Relaxed surfaces of ScNiBi (F-43m)

Miller indices refer to the conventional cell with roughly a = 6.2 Å. A slab's termination, or an adsorbate's site, needn't be the most stable one. Unless it was free, the lattice is the bulk crystal's, which may come from another functional.

A (100) slab (10 Bi, 10 Ni and 10 Sc atoms), relaxed in r2SCAN:
30
Lattice="6.2099 0 0 0 6.2099 0 0 0 30.4249" pbc="T T F"
Ni 1.552 4.657 7.855
Bi 3.218 0.113 8.854
Bi 6.097 2.992 8.854
Sc 3.035 3.176 9.127
Sc 0.07 6.139 9.127
Ni 1.552 1.552 10.577
Ni 4.657 4.657 10.578
Bi 6.205 0.005 12.139
Sc 0.01 3.115 12.059
Bi 3.11 3.1 12.139
Sc 3.095 6.2 12.059
Ni 4.657 1.552 13.659
Ni 1.552 4.657 13.659
Sc 0.001 0 15.212
Bi 3.106 0 15.212
Sc 3.104 3.105 15.212
Bi 6.209 3.105 15.212
Ni 1.552 1.552 16.766
Ni 4.657 4.657 16.766
Bi 3.11 3.11 18.286
Bi 6.205 6.205 18.286
Sc 3.095 0.01 18.366
Sc 0.01 3.095 18.366
Ni 4.657 1.552 19.847
Ni 1.552 4.657 19.847
Sc 0.07 0.071 21.298
Sc 3.035 3.034 21.298
Bi 6.097 3.218 21.571
Bi 3.218 6.097 21.571
Ni 1.552 1.552 22.569

A (100) slab (5 Bi, 5 Ni and 5 Sc atoms), relaxed in r2SCAN with the first 6 atoms held:
15
Lattice="4.3911 0 0 0 4.3911 0 0 0 28.8724" pbc="T T F"
Sc 0 0 12.107
Bi 2.196 2.196 12.107
Ni 0 2.196 13.66
Bi 0 0 15.212
Sc 2.196 2.196 15.212
Ni 2.196 0 16.765
Ni 0 2.196 7.735
Bi 0 0 8.928
Sc 2.196 2.196 9.061
Ni 2.196 0 10.582
Bi 2.196 2.196 18.285
Sc 0 0 18.357
Ni 0 2.196 19.85
Sc 2.196 2.196 21.301
Bi 0 0 21.533

A (110) slab (7 Bi, 7 Ni and 7 Sc atoms), relaxed in r2SCAN:
21
Lattice="4.3911 0 0 0 6.2099 0 0 0 28.0733" pbc="T T F"
Bi 0 3.196 7.236
Sc 0 0.111 7.605
Ni 2.196 1.613 7.655
Sc 2.196 3.061 9.596
Ni 0 4.662 9.638
Bi 2.196 6.149 9.679
Bi 0 3.075 11.826
Ni 2.196 1.512 11.854
Sc 0 6.184 11.852
Sc 2.196 3.06 14.037
Ni 0 4.62 14.037
Bi 2.196 6.164 14.037
Ni 2.196 1.512 16.219
Bi 0 3.075 16.247
Sc 0 6.184 16.222
Ni 0 4.662 18.435
Bi 2.196 6.149 18.395
Sc 2.196 3.061 18.478
Ni 2.196 1.613 20.418
Sc 0 0.111 20.469
Bi 0 3.196 20.837

A (111) slab (4 Bi, 4 Ni and 4 Sc atoms), relaxed in r2SCAN with the first 6 atoms held:
12
Lattice="4.3911 0 0 -2.1955 3.8028 0 0 0 27.4486" pbc="T T F"
Bi 2.196 1.268 11.035
Ni 0 0 11.932
Sc 0 2.535 12.828
Bi 0 0 14.621
Ni 0 2.535 15.517
Sc 2.196 1.268 16.413
Bi 0 2.535 7.515
Ni 2.196 1.268 8.347
Sc 0 0 9.208
Bi 0 2.535 18.221
Ni 2.196 1.268 19.13
Sc 0 0 19.937

A (331) slab (10 Bi, 10 Ni and 10 Sc atoms), relaxed in r2SCAN with the first 12 atoms held:
30
Lattice="4.3911 0 0 2.1955 9.5702 0 0 0 28.4343" pbc="T T F"
Bi 4.391 4.03 11.724
Ni 2.196 2.518 12.08
Sc 4.391 1.007 12.436
Bi 2.196 7.555 13.149
Ni 4.391 6.044 13.505
Sc 2.196 4.533 13.861
Bi 2.196 1.511 14.573
Ni 0 0 14.929
Sc 4.391 8.059 15.286
Bi 4.391 5.037 15.998
Ni 2.196 3.526 16.354
Sc 4.391 2.015 16.71
Bi 4.391 2.944 7.414
Ni 2.196 1.598 8.003
Sc 4.391 0.019 8.289
Bi 2.196 6.592 8.676
Ni 4.391 5.03 9.208
Sc 2.196 3.605 9.55
Bi 2.196 0.491 10.358
Ni 2.196 8.562 10.645
Sc 4.391 7.001 10.922
Bi 2.196 8.56 17.457
Ni 4.391 7.073 17.801
Sc 2.196 5.538 18.163
Bi 2.196 2.441 18.806
Ni 4.391 1.005 19.215
Sc 4.391 9.045 19.612
Ni 2.196 4.525 20.395
Bi 4.391 6.131 20.467
Sc 4.391 3.124 20.708

A (210) slab (20 Bi, 20 Ni and 20 Sc atoms), relaxed in r2SCAN:
60
Lattice="6.2099 0 0 0 13.8859 0 0 0 28.7859" pbc="T T F"
Ni 4.538 1.843 7.754
Bi 2.907 13.719 7.911
Bi 6.084 6.93 8.005
Sc 6.054 0.072 8.36
Sc 2.98 7.067 8.374
Ni 1.542 5.023 9.015
Ni 4.611 11.885 9.025
Bi 0.048 2.891 9.404
Bi 3.095 9.779 9.436
Sc 3.118 2.686 9.578
Sc 0 9.628 9.565
Ni 1.537 0.698 10.238
Ni 4.648 7.669 10.272
Sc 0.055 5.604 10.894
Sc 3.154 12.521 10.895
Bi 3.187 5.534 10.956
Bi 0.069 12.453 10.952
Ni 4.705 3.457 11.606
Ni 1.58 10.396 11.622
Sc 0.026 1.406 12.26
Bi 3.138 1.382 12.315
Bi 0.033 8.333 12.335
Sc 3.134 8.354 12.303
Ni 1.602 6.256 13.014
Ni 4.699 13.191 13.007
Bi 0.049 4.166 13.686
Sc 3.151 4.164 13.701
Sc 0.038 11.106 13.714
Bi 3.146 11.107 13.704
Ni 1.59 2.08 14.379
Ni 4.695 9.029 14.407
Bi 0.041 0.002 15.082
Sc 3.143 0.003 15.072
Sc 0.046 6.945 15.085
Bi 3.154 6.942 15.1
Ni 4.707 4.853 15.771
Ni 1.594 11.804 15.778
Sc 0.029 2.755 16.483
Bi 3.138 2.776 16.451
Bi 0.033 9.726 16.471
Sc 3.131 9.703 16.526
Ni 4.685 0.713 17.164
Ni 1.6 7.652 17.18
Bi 0.082 5.575 17.83
Bi 3.174 12.541 17.834
Sc 3.16 5.505 17.892
Sc 0.049 12.473 17.891
Ni 1.543 3.44 18.514
Ni 4.642 10.411 18.548
Sc 3.105 1.481 19.221
Sc 0.013 8.423 19.207
Bi 6.2 1.33 19.349
Bi 3.153 8.217 19.381
Ni 4.647 6.086 19.771
Ni 1.506 13.109 19.761
Sc 6.085 4.041 20.411
Sc 2.949 11.037 20.426
Bi 2.979 4.179 20.781
Bi 6.012 11.276 20.875
Ni 1.433 9.265 21.032
